Relaxed structures from a DFT study of Ir(C2H4)2 adsorbed on Ir(111)

They can include metastable forms and reference structures, such as a clean host or a free molecule. Learned potentials proposed many of the starting structures, and made any amorphous part.

A slab (C4H8Ir97), relaxed in rev-vdW-DF2 with the first 64 atoms held:
109
Lattice="10.9144 0 0 -5.4572 9.4522 0 0 0 30" pbc="T T F"
Ir 1.364 0.788 6
Ir 4.093 0.788 6
Ir 6.822 0.788 6
Ir 9.55 0.788 6
Ir 0 3.151 6
Ir 2.729 3.151 6
Ir 5.457 3.151 6
Ir 8.186 3.151 6
Ir -1.364 5.514 6
Ir 1.364 5.514 6
Ir 4.093 5.514 6
Ir 6.822 5.514 6
Ir -2.729 7.877 6
Ir 0 7.877 6
Ir 2.729 7.877 6
Ir 5.457 7.877 6
Ir 0 0 8.228
Ir 2.729 0 8.228
Ir 5.457 0 8.228
Ir 8.186 0 8.228
Ir -1.364 2.363 8.228
Ir 1.364 2.363 8.228
Ir 4.093 2.363 8.228
Ir 6.822 2.363 8.228
Ir -2.729 4.726 8.228
Ir 0 4.726 8.228
Ir 2.729 4.726 8.228
Ir 5.457 4.726 8.228
Ir -4.093 7.089 8.228
Ir -1.364 7.089 8.228
Ir 1.364 7.089 8.228
Ir 4.093 7.089 8.228
Ir 0 1.575 10.456
Ir 2.729 1.575 10.456
Ir 5.457 1.575 10.456
Ir 8.186 1.575 10.456
Ir -1.364 3.938 10.456
Ir 1.364 3.938 10.456
Ir 4.093 3.938 10.456
Ir 6.822 3.938 10.456
Ir -2.729 6.301 10.456
Ir 0 6.301 10.456
Ir 2.729 6.301 10.456
Ir 5.457 6.301 10.456
Ir -4.093 8.665 10.456
Ir -1.364 8.665 10.456
Ir 1.364 8.665 10.456
Ir 4.093 8.665 10.456
Ir 1.364 0.788 12.684
Ir 4.093 0.788 12.684
Ir 6.822 0.788 12.684
Ir 9.55 0.788 12.684
Ir 0 3.151 12.684
Ir 2.729 3.151 12.684
Ir 5.457 3.151 12.684
Ir 8.186 3.151 12.684
Ir -1.364 5.514 12.684
Ir 1.364 5.514 12.684
Ir 4.093 5.514 12.684
Ir 6.822 5.514 12.684
Ir -2.729 7.877 12.684
Ir 0 7.877 12.684
Ir 2.729 7.877 12.684
Ir 5.457 7.877 12.684
Ir 0.007 0.001 14.891
Ir 8.191 0.002 14.892
Ir -1.363 2.381 14.906
Ir 1.37 2.364 14.89
Ir 4.108 2.366 14.883
Ir 6.835 2.385 14.918
Ir -2.725 4.722 14.921
Ir -0.011 4.731 14.933
Ir 2.729 4.729 14.895
Ir 5.481 4.72 14.916
Ir -4.078 7.073 14.909
Ir -1.365 7.064 14.934
Ir 1.347 7.073 14.905
Ir 4.099 7.086 14.896
Ir -2.721 9.446 14.891
Ir 0.008 9.445 14.892
Ir 8.218 1.549 17.073
Ir 0.019 1.559 17.072
Ir 2.75 1.568 17.075
Ir 5.461 1.557 17.061
Ir -1.28 3.854 17.137
Ir 1.415 3.913 17.078
Ir 4.089 3.93 17.064
Ir 2.762 6.296 17.063
Ir 5.457 6.324 17.073
Ir -2.758 6.393 17.14
Ir -4.083 8.674 17.071
Ir -1.346 8.692 17.079
Ir 1.382 8.679 17.061
Ir 4.102 8.662 17.075
Ir 6.798 3.916 17.255
Ir 0.049 6.313 17.276
Ir -2.006 5.124 19.112
C 6.391 3.668 19.373
C 0.508 6.571 19.382
H 6.306 2.582 19.525
H 5.408 4.133 19.537
H 1.498 6.118 19.535
H 0.579 7.657 19.538
C 7.454 4.279 20.239
C -0.544 5.941 20.246
H -0.163 5.094 20.849
H 7.991 3.534 20.858
H 7.077 5.109 20.867
H -1.075 6.671 20.888

A slab (C4H8Ir97), relaxed in rev-vdW-DF2 with the first 64 atoms held:
109
Lattice="10.9144 0 0 -5.4572 9.4522 0 0 0 30" pbc="T T F"
Ir 1.364 0.788 6
Ir 4.093 0.788 6
Ir 6.822 0.788 6
Ir 9.55 0.788 6
Ir 0 3.151 6
Ir 2.729 3.151 6
Ir 5.457 3.151 6
Ir 8.186 3.151 6
Ir -1.364 5.514 6
Ir 1.364 5.514 6
Ir 4.093 5.514 6
Ir 6.822 5.514 6
Ir -2.729 7.877 6
Ir 0 7.877 6
Ir 2.729 7.877 6
Ir 5.457 7.877 6
Ir 0 0 8.228
Ir 2.729 0 8.228
Ir 5.457 0 8.228
Ir 8.186 0 8.228
Ir -1.364 2.363 8.228
Ir 1.364 2.363 8.228
Ir 4.093 2.363 8.228
Ir 6.822 2.363 8.228
Ir -2.729 4.726 8.228
Ir 0 4.726 8.228
Ir 2.729 4.726 8.228
Ir 5.457 4.726 8.228
Ir -4.093 7.089 8.228
Ir -1.364 7.089 8.228
Ir 1.364 7.089 8.228
Ir 4.093 7.089 8.228
Ir 0 1.575 10.456
Ir 2.729 1.575 10.456
Ir 5.457 1.575 10.456
Ir 8.186 1.575 10.456
Ir -1.364 3.938 10.456
Ir 1.364 3.938 10.456
Ir 4.093 3.938 10.456
Ir 6.822 3.938 10.456
Ir -2.729 6.301 10.456
Ir 0 6.301 10.456
Ir 2.729 6.301 10.456
Ir 5.457 6.301 10.456
Ir -4.093 8.665 10.456
Ir -1.364 8.665 10.456
Ir 1.364 8.665 10.456
Ir 4.093 8.665 10.456
Ir 1.364 0.788 12.684
Ir 4.093 0.788 12.684
Ir 6.822 0.788 12.684
Ir 9.55 0.788 12.684
Ir 0 3.151 12.684
Ir 2.729 3.151 12.684
Ir 5.457 3.151 12.684
Ir 8.186 3.151 12.684
Ir -1.364 5.514 12.684
Ir 1.364 5.514 12.684
Ir 4.093 5.514 12.684
Ir 6.822 5.514 12.684
Ir -2.729 7.877 12.684
Ir 0 7.877 12.684
Ir 2.729 7.877 12.684
Ir 5.457 7.877 12.684
Ir 2.729 0 14.902
Ir 5.46 0.006 14.899
Ir -1.362 2.362 14.896
Ir 1.369 2.362 14.898
Ir 4.101 2.368 14.914
Ir 6.823 2.365 14.901
Ir 0.002 4.725 14.902
Ir 2.747 4.717 14.917
Ir 5.469 4.719 14.903
Ir 8.185 4.724 14.901
Ir -1.368 7.084 14.899
Ir 1.372 7.085 14.898
Ir 4.11 7.078 14.918
Ir 6.819 7.079 14.916
Ir -5.454 9.449 14.899
Ir 2.731 9.451 14.902
Ir 5.469 1.549 17.084
Ir 0.012 1.569 17.084
Ir 2.733 1.571 17.085
Ir 8.198 1.57 17.08
Ir -1.353 3.931 17.079
Ir 1.357 3.93 17.082
Ir 4.07 3.923 17.14
Ir 6.852 3.921 17.127
Ir -2.7 6.306 17.083
Ir 0.005 6.3 17.084
Ir 2.708 6.314 17.07
Ir 5.46 6.327 17.143
Ir -4.086 8.664 17.085
Ir -1.354 8.659 17.082
Ir 1.368 8.662 17.084
Ir 4.097 8.675 17.082
Ir 5.436 4.738 19.216
H 2.725 4.746 19.712
H 3.873 6.962 19.695
H 8.073 4.337 19.897
H 7.169 2.739 19.958
C 7.153 3.813 20.162
C 3.577 4.921 20.372
C 4.225 6.173 20.365
C 6.291 4.34 21.154
H 4.77 6.528 21.241
H 3.611 4.279 21.254
H 5.654 3.666 21.732
H 6.553 5.274 21.656

A slab (C4H8Ir97), relaxed in rev-vdW-DF2 with the first 64 atoms held:
109
Lattice="10.9144 0 0 -5.4572 9.4522 0 0 0 30" pbc="T T F"
Ir 1.364 0.788 6
Ir 4.093 0.788 6
Ir 6.822 0.788 6
Ir 9.55 0.788 6
Ir 0 3.151 6
Ir 2.729 3.151 6
Ir 5.457 3.151 6
Ir 8.186 3.151 6
Ir -1.364 5.514 6
Ir 1.364 5.514 6
Ir 4.093 5.514 6
Ir 6.822 5.514 6
Ir -2.729 7.877 6
Ir 0 7.877 6
Ir 2.729 7.877 6
Ir 5.457 7.877 6
Ir 0 0 8.228
Ir 2.729 0 8.228
Ir 5.457 0 8.228
Ir 8.186 0 8.228
Ir -1.364 2.363 8.228
Ir 1.364 2.363 8.228
Ir 4.093 2.363 8.228
Ir 6.822 2.363 8.228
Ir -2.729 4.726 8.228
Ir 0 4.726 8.228
Ir 2.729 4.726 8.228
Ir 5.457 4.726 8.228
Ir -4.093 7.089 8.228
Ir -1.364 7.089 8.228
Ir 1.364 7.089 8.228
Ir 4.093 7.089 8.228
Ir 0 1.575 10.456
Ir 2.729 1.575 10.456
Ir 5.457 1.575 10.456
Ir 8.186 1.575 10.456
Ir -1.364 3.938 10.456
Ir 1.364 3.938 10.456
Ir 4.093 3.938 10.456
Ir 6.822 3.938 10.456
Ir -2.729 6.301 10.456
Ir 0 6.301 10.456
Ir 2.729 6.301 10.456
Ir 5.457 6.301 10.456
Ir -4.093 8.665 10.456
Ir -1.364 8.665 10.456
Ir 1.364 8.665 10.456
Ir 4.093 8.665 10.456
Ir 1.364 0.788 12.684
Ir 4.093 0.788 12.684
Ir 6.822 0.788 12.684
Ir 9.55 0.788 12.684
Ir 0 3.151 12.684
Ir 2.729 3.151 12.684
Ir 5.457 3.151 12.684
Ir 8.186 3.151 12.684
Ir -1.364 5.514 12.684
Ir 1.364 5.514 12.684
Ir 4.093 5.514 12.684
Ir 6.822 5.514 12.684
Ir -2.729 7.877 12.684
Ir 0 7.877 12.684
Ir 2.729 7.877 12.684
Ir 5.457 7.877 12.684
Ir 2.743 0.003 14.89
Ir 5.466 0.023 14.927
Ir 8.179 0.004 14.902
Ir 9.533 2.346 14.916
Ir 1.368 2.362 14.902
Ir 4.117 2.354 14.921
Ir 6.814 2.353 14.915
Ir -0.013 4.713 14.902
Ir 2.732 4.719 14.897
Ir 5.456 4.711 14.899
Ir 8.169 4.708 14.918
Ir -4.089 7.087 14.891
Ir -1.359 7.089 14.898
Ir 1.366 7.092 14.895
Ir 4.093 7.086 14.896
Ir -5.452 9.446 14.892
Ir 8.273 1.499 17.13
Ir 0.039 1.558 17.08
Ir 2.73 1.569 17.067
Ir -1.356 3.932 17.092
Ir 1.372 3.932 17.08
Ir 4.085 3.954 17.077
Ir 6.801 4.03 17.119
Ir -2.711 6.316 17.083
Ir 0.009 6.292 17.078
Ir 2.733 6.29 17.079
Ir 5.462 6.31 17.074
Ir -1.358 8.648 17.065
Ir 1.387 8.629 17.077
Ir 4.112 8.639 17.078
Ir -4.078 8.658 17.077
Ir 5.458 1.56 17.322
Ir 7.402 2.643 19.134
C 4.932 1.217 19.398
H 4.844 0.123 19.495
H 3.936 1.675 19.512
H -0.942 3.49 19.764
C -1.942 3.773 20.106
H -2.152 4.845 20.069
C 5.937 1.792 20.331
H 5.543 2.63 20.931
H 6.407 1.048 20.994
C 8.295 2.944 21.041
H 8.761 2.011 21.373
H 7.594 3.387 21.753

A slab (C4H8Ir97), relaxed in rev-vdW-DF2 with the first 64 atoms held:
109
Lattice="10.9144 0 0 -5.4572 9.4522 0 0 0 30" pbc="T T F"
Ir 1.364 0.788 6
Ir 4.093 0.788 6
Ir 6.822 0.788 6
Ir 9.55 0.788 6
Ir 0 3.151 6
Ir 2.729 3.151 6
Ir 5.457 3.151 6
Ir 8.186 3.151 6
Ir -1.364 5.514 6
Ir 1.364 5.514 6
Ir 4.093 5.514 6
Ir 6.822 5.514 6
Ir -2.729 7.877 6
Ir 0 7.877 6
Ir 2.729 7.877 6
Ir 5.457 7.877 6
Ir 0 0 8.228
Ir 2.729 0 8.228
Ir 5.457 0 8.228
Ir 8.186 0 8.228
Ir -1.364 2.363 8.228
Ir 1.364 2.363 8.228
Ir 4.093 2.363 8.228
Ir 6.822 2.363 8.228
Ir -2.729 4.726 8.228
Ir 0 4.726 8.228
Ir 2.729 4.726 8.228
Ir 5.457 4.726 8.228
Ir -4.093 7.089 8.228
Ir -1.364 7.089 8.228
Ir 1.364 7.089 8.228
Ir 4.093 7.089 8.228
Ir 0 1.575 10.456
Ir 2.729 1.575 10.456
Ir 5.457 1.575 10.456
Ir 8.186 1.575 10.456
Ir -1.364 3.938 10.456
Ir 1.364 3.938 10.456
Ir 4.093 3.938 10.456
Ir 6.822 3.938 10.456
Ir -2.729 6.301 10.456
Ir 0 6.301 10.456
Ir 2.729 6.301 10.456
Ir 5.457 6.301 10.456
Ir -4.093 8.665 10.456
Ir -1.364 8.665 10.456
Ir 1.364 8.665 10.456
Ir 4.093 8.665 10.456
Ir 1.364 0.788 12.684
Ir 4.093 0.788 12.684
Ir 6.822 0.788 12.684
Ir 9.55 0.788 12.684
Ir 0 3.151 12.684
Ir 2.729 3.151 12.684
Ir 5.457 3.151 12.684
Ir 8.186 3.151 12.684
Ir -1.364 5.514 12.684
Ir 1.364 5.514 12.684
Ir 4.093 5.514 12.684
Ir 6.822 5.514 12.684
Ir -2.729 7.877 12.684
Ir 0 7.877 12.684
Ir 2.729 7.877 12.684
Ir 5.457 7.877 12.684
Ir 0.002 0.003 14.9
Ir -1.355 2.376 14.922
Ir 1.364 2.36 14.888
Ir 4.099 2.361 14.897
Ir 6.827 2.362 14.898
Ir -2.712 4.723 14.917
Ir 0.009 4.726 14.914
Ir 2.724 4.724 14.908
Ir 5.46 4.723 14.907
Ir -4.088 7.085 14.9
Ir -1.365 7.084 14.888
Ir 1.366 7.075 14.912
Ir 4.089 7.082 14.907
Ir 0.005 9.448 14.896
Ir 2.731 9.449 14.903
Ir -2.726 9.45 14.902
Ir 0.012 1.548 17.076
Ir 2.743 1.563 17.08
Ir 5.474 1.565 17.082
Ir 8.195 1.568 17.086
Ir -1.374 3.924 17.139
Ir 1.448 3.877 17.138
Ir 4.117 3.928 17.087
Ir 6.832 3.927 17.086
Ir -2.738 6.306 17.077
Ir 2.741 6.291 17.1
Ir 5.466 6.297 17.088
Ir -0.006 6.367 17.126
Ir -4.084 8.657 17.084
Ir -1.35 8.66 17.078
Ir 1.378 8.668 17.086
Ir 4.104 8.654 17.085
Ir 0.17 4.818 19.158
H 0.456 2.102 19.626
H -2.303 5.651 20.009
H -0.45 7.348 19.977
C 0.113 2.926 20.262
C -0.328 6.415 20.532
H 2.126 3.66 20.636
C -1.374 5.465 20.555
H -0.865 2.765 20.719
C 1.061 3.804 20.838
H -1.472 4.775 21.398
H 0.395 6.455 21.351
H 0.834 4.303 21.786

A slab (C4H8Ir97), relaxed in rev-vdW-DF2 with the first 64 atoms held:
109
Lattice="10.9144 0 0 -5.4572 9.4522 0 0 0 30" pbc="T T F"
Ir 1.364 0.788 6
Ir 4.093 0.788 6
Ir 6.822 0.788 6
Ir 9.55 0.788 6
Ir 0 3.151 6
Ir 2.729 3.151 6
Ir 5.457 3.151 6
Ir 8.186 3.151 6
Ir -1.364 5.514 6
Ir 1.364 5.514 6
Ir 4.093 5.514 6
Ir 6.822 5.514 6
Ir -2.729 7.877 6
Ir 0 7.877 6
Ir 2.729 7.877 6
Ir 5.457 7.877 6
Ir 0 0 8.228
Ir 2.729 0 8.228
Ir 5.457 0 8.228
Ir 8.186 0 8.228
Ir -1.364 2.363 8.228
Ir 1.364 2.363 8.228
Ir 4.093 2.363 8.228
Ir 6.822 2.363 8.228
Ir -2.729 4.726 8.228
Ir 0 4.726 8.228
Ir 2.729 4.726 8.228
Ir 5.457 4.726 8.228
Ir -4.093 7.089 8.228
Ir -1.364 7.089 8.228
Ir 1.364 7.089 8.228
Ir 4.093 7.089 8.228
Ir 0 1.575 10.456
Ir 2.729 1.575 10.456
Ir 5.457 1.575 10.456
Ir 8.186 1.575 10.456
Ir -1.364 3.938 10.456
Ir 1.364 3.938 10.456
Ir 4.093 3.938 10.456
Ir 6.822 3.938 10.456
Ir -2.729 6.301 10.456
Ir 0 6.301 10.456
Ir 2.729 6.301 10.456
Ir 5.457 6.301 10.456
Ir -4.093 8.665 10.456
Ir -1.364 8.665 10.456
Ir 1.364 8.665 10.456
Ir 4.093 8.665 10.456
Ir 1.364 0.788 12.684
Ir 4.093 0.788 12.684
Ir 6.822 0.788 12.684
Ir 9.55 0.788 12.684
Ir 0 3.151 12.684
Ir 2.729 3.151 12.684
Ir 5.457 3.151 12.684
Ir 8.186 3.151 12.684
Ir -1.364 5.514 12.684
Ir 1.364 5.514 12.684
Ir 4.093 5.514 12.684
Ir 6.822 5.514 12.684
Ir -2.729 7.877 12.684
Ir 0 7.877 12.684
Ir 2.729 7.877 12.684
Ir 5.457 7.877 12.684
Ir 8.192 0.002 14.893
Ir -1.36 2.382 14.91
Ir 1.364 2.364 14.899
Ir 4.096 2.36 14.893
Ir 6.83 2.366 14.896
Ir -2.712 4.732 14.943
Ir -0.006 4.73 14.931
Ir 2.729 4.724 14.896
Ir 5.466 4.724 14.898
Ir -4.079 7.08 14.907
Ir -1.359 7.083 14.902
Ir 1.362 7.086 14.897
Ir 4.095 7.087 14.9
Ir -2.711 9.439 14.916
Ir 0.01 9.443 14.894
Ir -5.449 9.451 14.901
Ir 0.015 1.56 17.074
Ir 2.741 1.577 17.081
Ir 5.463 1.563 17.08
Ir 8.185 1.561 17.073
Ir 1.4 3.922 17.08
Ir 4.105 3.928 17.082
Ir 6.804 3.912 17.08
Ir 0.059 6.283 17.126
Ir 2.734 6.298 17.077
Ir 5.447 6.293 17.079
Ir -4.103 8.677 17.077
Ir -1.346 8.703 17.117
Ir 1.393 8.669 17.079
Ir 4.098 8.662 17.08
Ir -1.337 3.91 17.215
Ir -2.798 6.266 17.153
Ir -1.559 6.893 19.124
C -1.276 3.922 19.352
H -0.647 3.048 19.607
H 8.612 3.721 19.69
H 0.379 5.24 19.869
C -0.711 5.16 20.008
H -3.076 8.952 19.988
C -2.194 8.465 20.413
H -1.36 9.145 20.616
H -0.94 5.151 21.084
C -2.302 7.232 21.106
H -3.273 6.738 21.212
H -1.574 6.981 21.881
